Relaxed structures: Fm-3m Li2Te(111) on P-3m1 BaMg2As2(0001)

1 cell of Li2Te(111) on 1 of BaMg2As2(0001), with [01-1] along [11-20]; the film is strained by −2.5% and −2.5% in the plane and +1.2% along its normal. The learned potential PET-MAD placed the film on the substrate, for up to three pairs of terminations. DFT then relaxed up to 6 Å on each side of the interface, with the rest of the substrate held and the rest of the film rigid, and the same atoms of each slab alone.

The interface (6 As, 3 Ba, 10 Li, 6 Mg and 5 Te atoms), relaxed in r2SCAN+rVV10:
30
Lattice="4.468 0 0 -2.234 3.8694 0 0 0 53.76" pbc="T T F"
Mg 2.23 1.292 6.969
As -0.003 2.58 7.546
Ba 0.002 0.005 9.743
As 2.234 1.29 11.849
Mg 0 2.58 12.647
Mg 2.234 1.29 14.545
As 0 2.58 15.343
Ba 0 0 17.46
As 2.234 1.29 19.578
Mg 0 2.58 20.376
Mg 2.234 1.29 22.273
As 0 2.58 23.072
Ba 4.466 0.002 25.189
As 2.235 1.283 27.319
Mg 0 2.574 28.037
Li 2.236 1.276 29.906
Te 0 2.563 30.978
Li 2.234 3.853 31.91
Li -0.005 2.555 33.768
Te 2.227 3.844 34.7
Li 2.226 1.265 35.661
Li 2.225 3.845 37.509
Te 2.226 1.265 38.48
Li -0.008 2.555 39.451
Li 2.226 1.265 41.299
Te -0.008 2.555 42.27
Li 2.226 3.845 43.239
Li -0.008 2.563 45.055
Te 2.227 3.851 46.056
Li 2.227 1.273 46.791

The strained slab of Fm-3m Li2Te(111) alone (10 Li and 5 Te atoms), relaxed in r2SCAN+rVV10:
15
Lattice="4.468 0 0 -2.234 3.8694 0 0 0 30.24" pbc="T T F"
Li 2.233 1.267 6.824
Te -0.003 2.556 7.558
Li 2.231 3.846 8.561
Li -0.006 2.555 10.372
Te 2.226 3.844 11.348
Li 2.226 1.265 12.286
Li 2.225 3.845 14.134
Te 2.226 1.265 15.105
Li -0.008 2.555 16.076
Li 2.226 1.265 17.924
Te -0.008 2.555 18.895
Li 2.226 3.845 19.864
Li -0.008 2.563 21.68
Te 2.227 3.851 22.682
Li 2.227 1.273 23.416
